Relaxed structures: P6/mmm LaZn5(10-10) on P-4m2 Ga2AsP(001) [zincblende (100)]

4 cells of LaZn5(10-10) on 6 of Ga2AsP(001), with [1-210] along [110]; the film is strained by +2.3% and −0.8% in the plane and −0.5% along its normal. The learned potential PET-MAD placed the film on the substrate, for up to three pairs of terminations. DFT then relaxed up to 6 Å on each side of the interface, with the rest of the substrate held and the rest of the film rigid, and the same atoms of each slab alone.

The interface (24 As, 48 Ga, 12 La, 24 P and 60 Zn atoms), relaxed in r2SCAN+rVV10:
168
Lattice="3.9122 3.9122 0 -11.7367 11.7367 0 0 0 48" pbc="T T F"
Ga -1.956 3.915 6.792
Ga -5.868 7.827 6.792
Ga -9.781 11.739 6.792
As 0.32 3.918 6.905
As 3.59 3.916 6.911
As -3.592 7.83 6.905
As -0.322 7.828 6.911
As -7.504 11.743 6.905
As -4.234 11.741 6.911
Ga -0.001 1.961 8.434
Ga -3.913 5.873 8.434
Ga 0.001 5.872 8.437
Ga -7.826 9.785 8.434
Ga -3.911 9.784 8.437
Ga -7.823 13.697 8.437
P -1.954 1.963 9.81
P -5.866 5.875 9.81
P -1.957 5.862 9.811
P -9.778 9.788 9.81
P -5.869 9.774 9.811
P -9.781 13.686 9.811
Ga -1.956 3.912 11.142
Ga 1.956 3.912 11.142
Ga -5.868 7.824 11.142
Ga -1.956 7.824 11.142
Ga -9.781 11.737 11.142
Ga -5.868 11.737 11.142
As 0 0 12.581
As -3.912 3.912 12.581
As 0 3.912 12.581
As -7.824 7.824 12.581
As -3.912 7.825 12.581
As -7.824 11.737 12.581
Ga 0 1.956 14.02
Ga -3.912 5.868 14.02
Ga 0 5.868 14.02
Ga -7.825 9.781 14.02
Ga -3.912 9.781 14.02
Ga -7.824 13.693 14.02
P -1.956 1.956 15.361
P 1.956 1.956 15.361
P -5.868 5.868 15.361
P -1.956 5.868 15.361
P -9.781 9.781 15.361
P -5.868 9.781 15.361
Ga -1.956 3.912 16.703
Ga 1.956 3.912 16.703
Ga -5.868 7.824 16.703
Ga -1.956 7.824 16.703
Ga -9.781 11.737 16.703
Ga -5.868 11.737 16.703
As 0 0 18.142
As -3.912 3.912 18.142
As 0 3.912 18.142
As -7.824 7.824 18.142
As -3.912 7.825 18.142
As -7.824 11.737 18.142
Ga 0 1.956 19.581
Ga -3.912 5.868 19.581
Ga 0 5.868 19.581
Ga -7.825 9.781 19.581
Ga -3.912 9.781 19.581
Ga -7.824 13.693 19.581
P -1.956 1.956 20.922
P 1.956 1.956 20.922
P -5.868 5.868 20.922
P -1.956 5.868 20.922
P -9.781 9.781 20.922
P -5.868 9.781 20.922
Ga 1.969 3.918 22.248
Ga -1.954 7.824 22.25
Ga -5.877 11.73 22.249
Ga -1.998 3.912 22.271
Ga -5.822 7.825 22.271
Ga -9.779 11.737 22.253
As -0.008 3.961 23.634
As -3.899 11.686 23.636
As -3.856 7.789 23.736
As -0.051 7.86 23.736
As -7.832 11.756 23.692
As -7.814 15.629 23.692
Ga 0.013 2.005 25.023
Ga -7.834 9.73 25.022
Ga -0.109 5.871 25.125
Ga -3.792 9.777 25.128
Ga -7.822 13.693 25.192
Ga -3.908 5.869 25.262
P -1.994 2.175 26.276
P -5.823 9.561 26.271
P 1.87 1.918 26.517
P -9.691 9.819 26.515
P -1.943 5.663 26.669
P -5.869 6.071 26.676
Ga 2.386 4.072 27.215
Ga -6.29 11.575 27.213
Ga -1.929 7.819 27.658
La -0.957 3.005 28.807
La -6.818 8.728 28.816
La -9.755 11.738 28.898
La -3.892 5.867 28.995
Zn -0.283 6.513 29.119
Zn -3.572 9.142 29.117
Zn 2.676 3.491 29.438
Zn -6.52 12.171 29.439
Zn 1 4.918 30.591
Zn -1.933 7.823 30.596
Zn -4.86 10.728 30.594
Zn -7.796 13.695 30.772
Zn -1.429 5.384 31.293
Zn -6.337 6.357 31.296
Zn 1.483 2.447 31.414
Zn -3.34 3.466 31.42
Zn -4.427 8.276 31.422
Zn -9.243 9.301 31.413
Zn -0.439 0.529 31.601
Zn -7.323 11.219 31.605
Zn -0.919 2.991 32.129
Zn -6.842 8.757 32.131
Zn -3.88 5.874 32.19
Zn -9.748 11.743 32.206
Zn -2.397 4.421 33.731
Zn -5.367 7.324 33.732
La -1.922 7.83 33.705
Zn 0.527 1.508 33.77
La 1.009 4.928 33.763
Zn -8.289 10.24 33.772
La -4.855 10.731 33.764
La -7.791 13.699 33.838
Zn -0.947 2.94 35.309
Zn -3.881 5.874 35.309
Zn -6.815 8.809 35.309
Zn -9.749 11.743 35.309
Zn -0.455 0.492 36.102
Zn 1.5 2.451 36.106
Zn -3.39 3.427 36.102
Zn -1.434 5.385 36.106
Zn -6.324 6.361 36.102
Zn -4.368 8.32 36.106
Zn -9.258 9.295 36.102
Zn -7.303 11.254 36.106
Zn 1.008 4.894 36.864
Zn -1.926 7.828 36.864
Zn -4.86 10.762 36.864
Zn -7.794 13.696 36.864
La -0.945 2.938 38.361
Zn 2.476 3.425 38.41
La -3.879 5.872 38.361
Zn -0.459 6.359 38.41
La -6.813 8.806 38.361
Zn -3.393 9.293 38.41
La -9.747 11.741 38.361
Zn -6.327 12.227 38.41
Zn 1.008 4.894 40.186
Zn -1.927 7.828 40.186
Zn -4.861 10.762 40.186
Zn -7.795 13.696 40.186
Zn -0.404 0.548 40.555
Zn 1.439 2.39 40.553
Zn -3.338 3.482 40.555
Zn -1.495 5.324 40.553
Zn -6.272 6.416 40.555
Zn -4.429 8.258 40.553
Zn -9.207 9.35 40.555
Zn -7.363 11.192 40.553
Zn -0.952 2.936 41.347
Zn -3.886 5.87 41.347
Zn -6.82 8.804 41.347
Zn -9.754 11.738 41.347

The strained slab of P6/mmm LaZn5(10-10) alone (12 La and 60 Zn atoms), relaxed in r2SCAN+rVV10:
72
Lattice="3.9122 3.9122 0 -11.7367 11.7367 0 0 0 25.6" pbc="T T F"
La -0.963 2.933 6.73
Zn 2.49 3.435 6.707
La -3.899 5.856 6.729
Zn -0.412 6.402 6.707
La -6.809 8.803 6.731
Zn -3.362 9.323 6.707
La -9.748 11.747 6.731
Zn -6.33 12.223 6.706
Zn 1.004 4.884 8.123
Zn -1.936 7.813 8.121
Zn -4.855 10.763 8.123
Zn -7.787 13.699 8.124
Zn -0.43 0.522 8.949
Zn 1.478 2.425 8.943
Zn -1.455 5.361 8.935
Zn -4.391 8.297 8.939
Zn -9.231 9.322 8.944
Zn -7.326 11.227 8.947
Zn -3.363 3.456 8.961
Zn -6.295 6.386 8.956
Zn -0.938 2.946 9.809
Zn -3.871 5.881 9.809
Zn -6.809 8.811 9.809
Zn -9.743 11.745 9.809
La 1.018 4.899 11.243
La -1.916 7.834 11.243
La -4.852 10.768 11.243
La -7.785 13.701 11.243
Zn 0.528 1.477 11.289
Zn -2.404 4.413 11.289
Zn -5.339 7.347 11.289
Zn -8.275 10.279 11.289
Zn -0.939 2.945 12.812
Zn -3.873 5.879 12.812
Zn -6.807 8.813 12.812
Zn -9.741 11.747 12.812
Zn -0.448 0.497 13.606
Zn 1.508 2.455 13.61
Zn -3.382 3.431 13.606
Zn -1.426 5.39 13.61
Zn -6.316 6.365 13.606
Zn -4.361 8.324 13.61
Zn -9.25 9.299 13.606
Zn -7.295 11.258 13.61
Zn 1.016 4.898 14.367
Zn -1.918 7.832 14.367
Zn -4.852 10.766 14.367
Zn -7.786 13.7 14.367
La -0.937 2.942 15.865
Zn 2.483 3.429 15.914
La -3.871 5.877 15.865
Zn -0.451 6.363 15.914
La -6.805 8.811 15.865
Zn -3.385 9.297 15.914
La -9.739 11.745 15.865
Zn -6.319 12.232 15.914
Zn 1.016 4.898 17.69
Zn -1.919 7.832 17.69
Zn -4.853 10.766 17.69
Zn -7.787 13.7 17.69
Zn -0.396 0.552 18.059
Zn 1.447 2.394 18.057
Zn -3.33 3.486 18.059
Zn -1.487 5.328 18.057
Zn -6.264 6.42 18.059
Zn -4.421 8.262 18.057
Zn -9.199 9.354 18.059
Zn -7.356 11.197 18.057
Zn -0.944 2.94 18.851
Zn -3.878 5.874 18.851
Zn -6.812 8.808 18.851
Zn -9.746 11.742 18.851

The interface (24 As, 48 Ga, 12 La, 24 P and 60 Zn atoms), relaxed in r2SCAN+rVV10:
168
Lattice="3.9122 3.9122 0 -11.7367 11.7367 0 0 0 48" pbc="T T F"
Ga -0.003 5.868 6.754
Ga -3.915 9.78 6.754
Ga -7.827 13.693 6.754
P -1.734 1.958 6.868
P 1.727 1.96 6.871
P -5.646 5.87 6.868
P -2.185 5.872 6.871
P -9.558 9.783 6.868
P -6.097 9.784 6.871
Ga -1.958 3.914 8.297
Ga 1.952 3.914 8.3
Ga -5.87 7.826 8.297
Ga -1.961 7.826 8.3
Ga -9.782 11.738 8.297
Ga -5.873 11.738 8.3
As -0.003 0.003 9.76
As -3.915 3.915 9.76
As -0.002 3.91 9.761
As -7.828 7.827 9.76
As -3.914 7.822 9.761
As -7.827 11.735 9.761
Ga 0 1.956 11.185
Ga -3.912 5.868 11.185
Ga 0 5.868 11.185
Ga -7.825 9.781 11.185
Ga -3.912 9.781 11.185
Ga -7.824 13.693 11.185
P -1.956 1.956 12.526
P 1.956 1.956 12.526
P -5.868 5.868 12.526
P -1.956 5.868 12.526
P -9.781 9.781 12.526
P -5.868 9.781 12.526
Ga -1.956 3.912 13.868
Ga 1.956 3.912 13.868
Ga -5.868 7.824 13.868
Ga -1.956 7.824 13.868
Ga -9.781 11.737 13.868
Ga -5.868 11.737 13.868
As 0 0 15.307
As -3.912 3.912 15.307
As 0 3.912 15.307
As -7.824 7.824 15.307
As -3.912 7.825 15.307
As -7.824 11.737 15.307
Ga 0 1.956 16.746
Ga -3.912 5.868 16.746
Ga 0 5.868 16.746
Ga -7.825 9.781 16.746
Ga -3.912 9.781 16.746
Ga -7.824 13.693 16.746
P -1.956 1.956 18.087
P 1.956 1.956 18.087
P -5.868 5.868 18.087
P -1.956 5.868 18.087
P -9.781 9.781 18.087
P -5.868 9.781 18.087
Ga -1.956 3.912 19.429
Ga 1.956 3.912 19.429
Ga -5.868 7.824 19.429
Ga -1.956 7.824 19.429
Ga -9.781 11.737 19.429
Ga -5.868 11.737 19.429
As 0 0 20.868
As -3.912 3.912 20.868
As 0 3.912 20.868
As -7.824 7.824 20.868
As -3.912 7.825 20.868
As -7.824 11.737 20.868
Ga 0.009 1.963 22.285
Ga -3.91 5.868 22.293
Ga -0.047 5.868 22.314
Ga -7.832 9.774 22.285
Ga -3.862 9.78 22.315
Ga -7.825 13.693 22.296
P -1.963 1.991 23.582
P -5.859 9.742 23.581
P -9.783 9.793 23.629
P -9.778 13.676 23.631
P -5.806 5.838 23.686
P -2.015 5.897 23.687
Ga 1.968 3.951 24.879
Ga -5.878 11.695 24.878
Ga -2.064 3.901 24.969
Ga -5.754 7.833 24.97
Ga -9.779 11.734 25.023
Ga -1.953 7.824 25.122
As -0.041 4.197 26.23
As -3.868 11.444 26.226
As -7.742 11.847 26.463
As -7.905 15.534 26.465
As 0.024 7.535 26.634
As -3.93 8.107 26.638
Ga 0.484 2.108 27.215
Ga -8.29 9.621 27.215
Ga -3.899 5.862 27.681
La 1.009 4.948 28.867
La -4.894 10.694 28.872
La -1.947 7.82 29.029
La -7.815 13.689 28.977
Zn -2.25 4.549 29.143
Zn -5.546 7.182 29.143
Zn 0.68 1.517 29.456
Zn -8.48 10.209 29.457
Zn -0.964 2.966 30.626
Zn -3.901 5.862 30.622
Zn -6.833 8.764 30.626
Zn -9.769 11.732 30.797
Zn -3.4 3.419 31.324
Zn -4.397 8.309 31.326
Zn 3.419 4.393 31.444
Zn -1.397 5.419 31.443
Zn -2.49 10.223 31.444
Zn -7.305 11.248 31.443
Zn 1.501 2.476 31.619
Zn -5.386 13.164 31.622
Zn 1.017 4.936 32.171
Zn -1.941 7.822 32.217
Zn -4.904 10.704 32.173
Zn -7.811 13.689 32.253
La -3.897 5.865 33.733
La -0.966 2.962 33.793
Zn 2.461 3.452 33.801
Zn -0.459 6.371 33.762
La -6.831 8.766 33.793
Zn -3.427 9.271 33.763
Zn -6.347 12.19 33.801
La -9.767 11.733 33.864
Zn 0.99 4.887 35.338
Zn -1.944 7.821 35.338
Zn -4.878 10.755 35.338
Zn -7.812 13.69 35.338
Zn -0.475 0.486 36.135
Zn 1.482 2.439 36.132
Zn -3.409 3.42 36.135
Zn -1.452 5.373 36.132
Zn -6.343 6.354 36.135
Zn -4.387 8.308 36.132
Zn -9.278 9.288 36.135
Zn -7.321 11.242 36.132
Zn -0.967 2.928 36.893
Zn -3.901 5.862 36.893
Zn -6.835 8.796 36.893
Zn -9.77 11.73 36.893
Zn 0.5 1.459 38.439
Zn -2.434 4.393 38.439
La 0.992 4.885 38.391
Zn -5.368 7.328 38.439
La -1.942 7.819 38.391
Zn -8.302 10.262 38.439
La -4.876 10.753 38.391
La -7.81 13.687 38.391
Zn -0.967 2.928 40.216
Zn -3.901 5.862 40.216
Zn -6.836 8.796 40.216
Zn -9.77 11.73 40.216
Zn 1.533 2.494 40.584
Zn 3.376 4.336 40.583
Zn -1.401 5.428 40.584
Zn 0.442 7.271 40.583
Zn -4.335 8.363 40.584
Zn -2.492 10.205 40.583
Zn -7.269 11.297 40.584
Zn -5.426 13.139 40.583
Zn 0.986 4.882 41.376
Zn -1.949 7.816 41.376
Zn -4.883 10.751 41.376
Zn -7.817 13.685 41.376

The interface (24 As, 48 Ga, 12 La, 24 P and 60 Zn atoms), relaxed in r2SCAN+rVV10:
168
Lattice="3.9122 3.9122 0 -11.7367 11.7367 0 0 0 48" pbc="T T F"
Ga -1.956 3.915 6.929
Ga -5.868 7.827 6.929
Ga -9.781 11.739 6.929
As 0.32 3.918 7.042
As 3.59 3.916 7.048
As -3.592 7.83 7.042
As -0.322 7.828 7.048
As -7.504 11.743 7.042
As -4.234 11.741 7.048
Ga -0.001 1.961 8.57
Ga -3.913 5.873 8.57
Ga 0.001 5.872 8.574
Ga -7.826 9.785 8.57
Ga -3.911 9.784 8.574
Ga -7.823 13.697 8.574
P -1.954 1.963 9.947
P -5.866 5.875 9.947
P -1.957 5.862 9.948
P -9.778 9.788 9.947
P -5.869 9.774 9.948
P -9.781 13.686 9.948
Ga -1.956 3.912 11.278
Ga 1.956 3.912 11.278
Ga -5.868 7.824 11.278
Ga -1.956 7.824 11.278
Ga -9.781 11.737 11.278
Ga -5.868 11.737 11.278
As 0 0 12.717
As -3.912 3.912 12.717
As 0 3.912 12.717
As -7.824 7.824 12.717
As -3.912 7.825 12.717
As -7.824 11.737 12.717
Ga 0 1.956 14.156
Ga -3.912 5.868 14.156
Ga 0 5.868 14.156
Ga -7.825 9.781 14.156
Ga -3.912 9.781 14.156
Ga -7.824 13.693 14.156
P -1.956 1.956 15.498
P 1.956 1.956 15.498
P -5.868 5.868 15.498
P -1.956 5.868 15.498
P -9.781 9.781 15.498
P -5.868 9.781 15.498
Ga -1.956 3.912 16.839
Ga 1.956 3.912 16.839
Ga -5.868 7.824 16.839
Ga -1.956 7.824 16.839
Ga -9.781 11.737 16.839
Ga -5.868 11.737 16.839
As 0 0 18.278
As -3.912 3.912 18.278
As 0 3.912 18.278
As -7.824 7.824 18.278
As -3.912 7.825 18.278
As -7.824 11.737 18.278
Ga 0 1.956 19.718
Ga -3.912 5.868 19.718
Ga 0 5.868 19.718
Ga -7.825 9.781 19.718
Ga -3.912 9.781 19.718
Ga -7.824 13.693 19.718
P -1.956 1.956 21.059
P 1.956 1.956 21.059
P -5.868 5.868 21.059
P -1.956 5.868 21.059
P -9.781 9.781 21.059
P -5.868 9.781 21.059
Ga -1.957 3.909 22.412
Ga 1.947 3.919 22.393
Ga -5.891 7.82 22.399
Ga -1.948 7.837 22.379
Ga -9.747 11.724 22.377
Ga -5.851 11.748 22.387
As -3.929 3.987 23.844
As -3.906 7.827 23.774
As -7.844 7.892 23.847
As -7.8 11.686 23.823
As -7.793 15.569 23.774
As 0.007 3.946 23.854
Ga 0.04 1.867 25.153
Ga -3.991 9.782 25.162
Ga -7.767 13.623 25.234
Ga -3.912 5.953 25.311
Ga -0.085 5.972 25.291
Ga -7.762 9.815 25.387
P -5.973 6.103 26.424
P -1.881 2.066 26.471
P -9.698 13.605 26.615
P -9.794 9.799 26.655
P -5.77 9.784 26.734
P -2.018 5.978 26.77
Ga 1.161 3.963 27.086
Ga -2.086 8.229 27.846
Zn -1.171 3.843 27.879
Zn -10.352 11.711 27.873
Ga -5.218 11.813 27.868
Zn -6.453 7.816 27.952
Zn -3.517 4.486 28.486
La -7.472 12.87 29.63
La -4.402 9.582 29.727
Zn -4.903 6.152 29.901
Zn -7.924 8.994 29.855
La 1.449 3.667 30.049
La -1.461 6.437 29.963
Zn -1.986 3.169 30.11
Zn -10.902 12.061 30.135
Zn -6.379 7.607 31.401
Zn -9.213 10.614 31.367
Zn -0.54 1.766 31.545
Zn -3.538 4.644 31.527
Zn -6.844 10.074 32.093
Zn -3.928 7.125 32.225
Zn -2.044 9.054 32.189
Zn -4.947 12.017 32.171
Zn 0.928 6.111 32.269
Zn -9.8 13.003 32.267
Zn -7.838 14.921 32.287
Zn -1.029 4.178 32.359
Zn -7.368 12.45 32.922
Zn -4.457 9.573 32.951
Zn 1.434 3.692 33.101
Zn -1.505 6.652 33.083
La -0.526 1.73 34.601
La -3.46 4.664 34.601
Zn -0.037 5.154 34.601
La -6.394 7.598 34.601
Zn -2.971 8.088 34.601
La -9.328 10.533 34.601
Zn -5.905 11.022 34.601
Zn -8.839 13.956 34.601
Zn 1.429 3.688 36.135
Zn -1.505 6.622 36.135
Zn -4.439 9.556 36.135
Zn -7.374 12.491 36.135
Zn -1.007 4.186 36.896
Zn 0.929 6.121 36.894
Zn -3.941 7.12 36.896
Zn -2.006 9.056 36.894
Zn -6.875 10.054 36.896
Zn -4.94 11.99 36.894
Zn -9.81 12.988 36.896
Zn -7.874 14.924 36.894
Zn -0.533 1.728 37.674
Zn -3.467 4.662 37.674
Zn -6.401 7.596 37.674
Zn -9.336 10.53 37.674
Zn -1.999 3.195 39.125
Zn -4.934 6.129 39.125
Zn -7.868 9.063 39.125
Zn -10.802 11.997 39.125
La 1.426 3.684 39.264
La -1.509 6.618 39.264
La -4.443 9.552 39.264
La -7.377 12.487 39.264
Zn -0.53 1.728 40.863
Zn -3.464 4.662 40.863
Zn -6.398 7.596 40.863
Zn -9.333 10.53 40.863
Zn -0.955 4.238 41.258
Zn 0.874 6.061 41.259
Zn -3.889 7.172 41.258
Zn -2.06 8.996 41.259
Zn -6.823 10.106 41.258
Zn -4.994 11.93 41.259
Zn -9.757 13.04 41.258
Zn -7.928 14.864 41.259

The strained slab of P6/mmm LaZn5(10-10) alone (12 La and 60 Zn atoms), relaxed in r2SCAN+rVV10:
72
Lattice="3.9122 3.9122 0 -11.7367 11.7367 0 0 0 26.88" pbc="T T F"
Zn -1.046 4.141 6.723
Zn -3.373 4.858 7.219
Zn -0.327 1.806 7.263
Zn -6.422 7.708 7.312
Zn -4.922 6.204 8.643
Zn -2.114 3.077 8.749
La 1.539 3.778 8.686
La -1.435 6.749 8.671
Zn -7.859 9.161 8.72
La -4.411 9.618 8.722
Zn -10.759 12.008 8.702
La -7.344 12.549 8.702
Zn -0.452 1.823 10.24
Zn -3.398 4.769 10.214
Zn -6.355 7.651 10.242
Zn -9.302 10.597 10.17
Zn -0.958 4.265 10.929
Zn -3.901 7.194 10.942
Zn -9.751 13.053 10.942
Zn 0.947 6.165 11.022
Zn -1.967 9.117 10.962
Zn -6.837 10.117 10.968
Zn -4.917 12.038 10.96
Zn -7.838 14.979 10.984
Zn 1.45 3.727 11.813
Zn -1.488 6.672 11.801
Zn -4.405 9.606 11.815
Zn -7.346 12.544 11.812
La -0.499 1.781 13.337
La -3.434 4.715 13.337
Zn -0.01 5.204 13.337
La -6.368 7.649 13.337
Zn -2.945 8.139 13.337
La -9.302 10.584 13.337
Zn -5.879 11.073 13.337
Zn -8.813 14.007 13.337
Zn 1.455 3.739 14.871
Zn -1.479 6.673 14.871
Zn -4.413 9.607 14.871
Zn -7.347 12.541 14.871
Zn -0.981 4.237 15.631
Zn 0.955 6.172 15.629
Zn -3.915 7.171 15.631
Zn -1.979 9.107 15.629
Zn -6.849 10.105 15.631
Zn -4.913 12.041 15.629
Zn -9.783 13.039 15.631
Zn -7.848 14.975 15.629
Zn -0.507 1.779 16.41
Zn -3.441 4.713 16.41
Zn -6.375 7.647 16.41
Zn -9.309 10.581 16.41
Zn -1.973 3.246 17.861
Zn -4.907 6.18 17.861
Zn -7.841 9.114 17.861
Zn -10.775 12.048 17.861
La 1.452 3.735 18
La -1.482 6.669 18
La -4.416 9.603 18
La -7.351 12.537 18
Zn -0.504 1.779 19.599
Zn -3.438 4.713 19.599
Zn -6.372 7.647 19.599
Zn -9.306 10.581 19.599
Zn -0.929 4.289 19.993
Zn 0.901 6.112 19.995
Zn -3.863 7.223 19.993
Zn -2.034 9.046 19.995
Zn -6.797 10.157 19.993
Zn -4.968 11.981 19.995
Zn -9.731 13.091 19.993
Zn -7.902 14.915 19.995
